Relaxed structures: P21/c MoO2(10-1) on Fm-3m Cu(110)

2 cells of MoO2(10-1) on 6 of Cu(110), with [010] along [1-10]; the film is strained by +3.8% and −3.9% in the plane and −0.5% along its normal. The learned potential PET-MAD placed the film on the substrate, for up to three pairs of terminations. DFT then relaxed up to 6 Å on each side of the interface, with the rest of the substrate held and the rest of the film rigid, and the same atoms of each slab alone.

The interface (60 Cu, 20 Mo and 40 O atoms), relaxed in r2SCAN+rVV10:
120
Lattice="5.0479 0 0 0 10.7081 0 0 0 38.4" pbc="T T F"
Cu 1.266 1.783 6.931
Cu 3.789 1.783 6.931
Cu 1.266 5.352 6.931
Cu 3.789 5.352 6.931
Cu 1.266 8.921 6.931
Cu 3.789 8.921 6.931
Cu 0.004 3.568 8.066
Cu 2.528 3.568 8.066
Cu 0.004 7.137 8.066
Cu 2.528 7.137 8.066
Cu 0.004 10.706 8.066
Cu 2.528 10.706 8.066
Cu 1.267 1.785 9.363
Cu 3.791 1.785 9.363
Cu 1.267 5.354 9.363
Cu 3.791 5.354 9.363
Cu 1.267 8.924 9.363
Cu 3.791 8.924 9.363
Cu 0.001 0 10.598
Cu 2.525 0 10.598
Cu 0.001 3.569 10.598
Cu 2.525 3.569 10.598
Cu 0.001 7.139 10.598
Cu 2.525 7.139 10.598
Cu 1.262 1.785 11.836
Cu 3.786 1.785 11.836
Cu 1.262 5.354 11.836
Cu 3.786 5.354 11.836
Cu 1.262 8.924 11.836
Cu 3.786 8.924 11.836
Cu 2.515 3.563 13.095
Cu 5.04 3.563 13.1
Cu 2.517 7.154 13.1
Cu 5.042 7.159 13.11
Cu 2.515 10.704 13.105
Cu 5.041 10.701 13.118
Cu 1.242 1.766 14.343
Cu 1.244 5.367 14.313
Cu 3.776 5.367 14.33
Cu 3.77 1.766 14.355
Cu 1.244 8.941 14.373
Cu 3.773 8.939 14.368
Cu 5.023 3.547 15.6
Cu 2.503 3.567 15.568
Cu 2.502 7.164 15.602
Cu 5.029 7.161 15.64
Cu 2.502 10.704 15.634
Cu 5.018 0.009 15.687
Cu 1.22 5.315 16.747
Cu 1.248 1.838 16.829
Cu 3.778 5.313 16.815
Cu 3.752 1.853 16.926
Cu 1.21 8.922 16.919
Cu 3.768 8.922 16.952
Cu 2.498 6.948 18.021
Cu 2.529 0.078 18.075
Cu 2.551 3.643 18.078
Cu 4.99 0.158 18.184
Cu 5.004 3.623 18.167
Cu 4.905 7.051 18.15
O 1.969 9.281 19.409
O 1.182 6.577 19.471
O 1.077 0.985 19.564
O 1.31 3.823 19.584
Mo 2.339 2.268 20.474
Mo 2.289 5.294 20.603
Mo 2.438 7.684 20.59
Mo 2.287 10.606 20.777
O 3.456 3.791 21.376
O 3.533 9.146 21.489
O 3.552 1.163 21.599
O 3.55 6.486 21.631
O 1.022 2.495 21.855
O 0.926 5.243 21.946
O 1.033 7.875 21.85
O 0.908 10.589 22.03
Mo 4.873 3.741 22.865
Mo 4.898 9.069 22.948
Mo 4.936 1.342 23.035
Mo 4.957 6.663 23.025
O 3.886 5.179 23.941
O 3.885 10.537 23.954
O 3.773 2.578 24.051
O 3.79 7.903 24.079
O 1.254 3.88 24.234
O 1.26 9.228 24.26
O 1.356 1.257 24.363
O 1.375 6.611 24.355
Mo 2.414 5.121 25.289
Mo 2.414 10.475 25.289
Mo 2.352 2.704 25.415
Mo 2.352 8.058 25.415
O 3.394 1.214 26.394
O 3.394 6.568 26.394
O 3.471 3.939 26.502
O 3.471 9.293 26.502
O 0.97 5.254 26.656
O 0.97 10.608 26.656
O 0.868 2.615 26.771
O 0.868 7.969 26.771
Mo 4.86 1.137 27.676
Mo 4.86 6.491 27.676
Mo 4.912 4.067 27.768
Mo 4.912 9.421 27.768
O 3.861 2.584 28.844
O 3.861 7.939 28.844
O 3.819 5.303 28.94
O 3.819 10.658 28.94
O 1.192 1.277 29.191
O 1.192 6.631 29.191
O 1.268 3.971 29.251
O 1.268 9.325 29.251
Mo 2.435 2.559 30.047
Mo 2.435 7.914 30.047
Mo 2.398 0.018 30.122
Mo 2.398 5.372 30.122
O 2.714 3.935 31.346
O 2.714 9.289 31.346
O 2.508 1.32 31.5
O 2.508 6.674 31.5

The strained slab of P21/c MoO2(10-1) alone (20 Mo and 40 O atoms), relaxed in r2SCAN+rVV10:
60
Lattice="5.0479 0 0 0 10.7081 0 0 0 25.6" pbc="T T F"
O 2.13 1.159 6.727
O 2.1 3.899 6.74
O 2.13 6.513 6.727
O 2.1 9.253 6.74
Mo 2.346 2.523 8.049
Mo 2.346 7.877 8.049
Mo 2.304 5.211 8.134
Mo 2.304 10.565 8.134
O 3.55 1.201 8.892
O 3.552 3.859 8.851
O 3.551 6.555 8.892
O 3.552 9.213 8.851
O 0.938 2.519 9.226
O 0.939 7.873 9.226
O 0.847 5.219 9.322
O 0.847 10.573 9.322
Mo 4.876 3.736 10.393
Mo 4.876 9.09 10.393
Mo 4.898 1.332 10.46
Mo 4.898 6.686 10.46
O 3.84 5.198 11.368
O 3.84 10.552 11.368
O 3.734 2.554 11.494
O 3.734 7.908 11.494
O 1.227 3.884 11.68
O 1.226 9.238 11.68
O 1.319 1.259 11.77
O 1.32 6.613 11.77
Mo 2.378 5.123 12.732
Mo 2.378 10.477 12.732
Mo 2.315 2.706 12.858
Mo 2.315 8.06 12.858
O 3.358 1.216 13.837
O 3.358 6.57 13.837
O 3.434 3.941 13.945
O 3.434 9.295 13.945
O 0.934 5.256 14.099
O 0.934 10.61 14.099
O 0.831 2.617 14.214
O 0.831 7.971 14.214
Mo 4.824 1.139 15.119
Mo 4.824 6.493 15.119
Mo 4.875 4.069 15.211
Mo 4.875 9.423 15.211
O 3.824 2.586 16.287
O 3.824 7.941 16.287
O 3.783 5.305 16.383
O 3.783 10.659 16.383
O 1.156 1.279 16.634
O 1.156 6.633 16.634
O 1.231 3.973 16.694
O 1.231 9.327 16.694
Mo 2.398 2.561 17.49
Mo 2.398 7.915 17.49
Mo 2.361 0.02 17.565
Mo 2.361 5.374 17.565
O 2.678 3.937 18.789
O 2.678 9.291 18.789
O 2.472 1.321 18.943
O 2.472 6.676 18.943
